Relaxed surfaces of NaBiSe2 (P41212)

Miller indices refer to the conventional cell with roughly a = 5.9 Å, c = 12.2 Å. A slab's termination, or an adsorbate's site, needn't be the most stable one. Unless it was free, the lattice is the bulk crystal's, which may come from another functional.

A (101) slab (8 Bi, 8 Na and 16 Se atoms), relaxed in r2SCAN:
32
Lattice="5.9903 0 0 0 13.5328 0 0 0 24.3619" pbc="T T F"
Se 4.51 6.176 7.555
Se 1.479 12.94 7.555
Na 1.515 6.28 7.672
Na 4.475 13.047 7.672
Se 4.626 2.225 8.724
Se 1.365 8.99 8.725
Bi 1.436 1.989 8.944
Bi 4.555 8.755 8.946
Bi 4.437 4.876 9.919
Bi 1.554 11.643 9.92
Se 1.616 4.761 10.141
Se 4.374 11.527 10.142
Se 1.535 0.798 11.327
Se 4.456 7.563 11.329
Na 4.528 0.811 11.478
Na 1.463 7.576 11.478
Na 1.533 3.51 12.884
Na 4.458 10.277 12.883
Se 4.53 3.523 13.035
Se 1.46 10.29 13.033
Se 1.379 6.326 14.22
Se 4.611 13.093 14.221
Bi 4.549 6.211 14.442
Bi 1.442 12.977 14.443
Bi 4.431 2.332 15.418
Bi 1.56 9.099 15.416
Se 1.63 2.096 15.638
Se 4.36 8.863 15.637
Na 1.48 4.806 16.69
Na 4.51 11.573 16.69
Se 4.475 4.914 16.807
Se 1.515 11.678 16.806

A (100) slab (8 Bi, 8 Na and 16 Se atoms), relaxed in r2SCAN with the first 16 atoms held:
32
Lattice="5.9903 0 0 0 12.1348 0 0 0 24.0531" pbc="T T F"
Bi 1.375 6.067 10.406
Se 4.439 12.044 10.405
Na 1.451 0 10.483
Se 1.621 9.011 10.476
Na 4.446 3.034 10.575
Se 4.617 6.158 10.582
Se 1.444 3.124 10.653
Bi 4.37 9.101 10.651
Bi 1.62 3.034 13.402
Se 4.546 9.192 13.4
Se 1.374 0.091 13.471
Na 1.544 9.101 13.478
Bi 4.615 0 13.647
Se 4.369 2.943 13.577
Se 1.551 5.977 13.648
Na 4.539 6.067 13.57
Se 1.391 0.056 7.499
Se 4.314 2.956 7.61
Na 1.556 9.076 7.593
Se 1.488 5.969 7.7
Na 4.483 6.011 7.661
Bi 4.585 11.964 7.722
Bi 1.634 2.964 7.849
Se 4.558 9.142 7.754
Bi 4.357 9.032 16.204
Se 1.432 3.075 16.299
Bi 1.406 5.896 16.331
Se 1.677 9.024 16.443
Se 4.503 12.036 16.354
Na 1.508 12.079 16.392
Na 4.434 3.008 16.46
Se 4.599 6.124 16.554

A (001) slab (4 Bi, 4 Na and 8 Se atoms), relaxed in r2SCAN:
16
Lattice="5.9903 0 0 0 5.9903 0 0 0 24.1022" pbc="T T F"
Se 1.48 1.652 7.372
Na 4.476 1.548 7.514
Bi 1.566 4.275 7.65
Se 4.387 4.555 7.603
Na 1.467 1.455 10.324
Se 1.431 4.446 10.436
Bi 4.513 4.626 10.481
Se 4.46 1.404 10.618
Se 4.525 4.399 13.484
Bi 4.473 1.631 13.622
Se 1.564 1.451 13.666
Na 1.528 4.45 13.778
Bi 1.429 1.28 16.452
Se 4.598 1.56 16.499
Na 4.51 4.543 16.588
Se 1.515 4.647 16.731

A (201) slab (16 Bi, 16 Na and 32 Se atoms), relaxed in r2SCAN with the first 28 atoms held:
64
Lattice="5.9903 0 0 0 24.9979 0 0 0 27.8156" pbc="T T F"
Se 4.546 7.877 11.628
Na 1.544 7.77 11.682
Se 1.621 20.183 11.653
Bi 4.37 20.229 11.846
Se 4.439 23.145 12.312
Se 1.374 10.805 12.424
Na 1.451 23.215 12.409
Bi 4.615 10.675 12.573
Bi 1.62 13.679 13.062
Na 4.446 1.14 13.226
Se 4.369 13.549 13.211
Se 1.444 1.209 13.323
Bi 1.375 4.126 13.789
Se 4.617 4.171 13.981
Se 1.551 16.478 14.006
Na 4.539 16.584 13.953
Se 4.546 19.658 14.536
Se 1.621 6.966 14.561
Na 1.544 19.552 14.59
Bi 4.37 7.012 14.754
Se 4.439 9.929 15.22
Na 1.451 9.998 15.317
Se 1.374 22.587 15.332
Bi 4.615 22.456 15.481
Bi 1.62 0.463 15.97
Se 4.369 0.333 16.119
Na 4.446 12.921 16.134
Se 1.444 12.99 16.231
Se 1.491 2.628 7.355
Na 4.484 2.872 7.424
Se 4.669 5.677 8.016
Bi 1.405 5.611 8.155
Se 1.622 8.469 8.749
Bi 4.403 8.626 9.041
Se 1.316 24.006 9.447
Na 1.439 11.448 9.615
Se 4.427 11.348 9.76
Bi 4.613 23.995 9.774
Bi 1.505 1.851 9.892
Se 4.41 1.695 10.21
Se 1.496 14.426 10.448
Na 4.491 14.369 10.41
Se 1.578 4.787 10.724
Na 4.556 4.954 10.965
Se 4.642 17.382 11.088
Bi 1.415 17.249 11.386
Se 1.562 3.394 16.468
Na 4.549 3.367 16.733
Se 4.578 15.9 16.876
Bi 1.354 15.862 17.122
Na 1.487 6.313 17.4
Se 4.483 6.426 17.401
Se 1.482 18.748 17.59
Bi 4.494 18.798 17.909
Bi 4.6 9.379 17.966
Na 1.522 21.613 18.068
Se 4.516 21.727 18.098
Se 1.319 9.309 18.203
Bi 1.567 12.254 18.808
Se 4.356 12.075 19.014
Se 1.466 15.036 19.728
Na 4.461 15.31 19.732
Na 1.496 17.954 20.415
Se 4.49 18.234 20.477
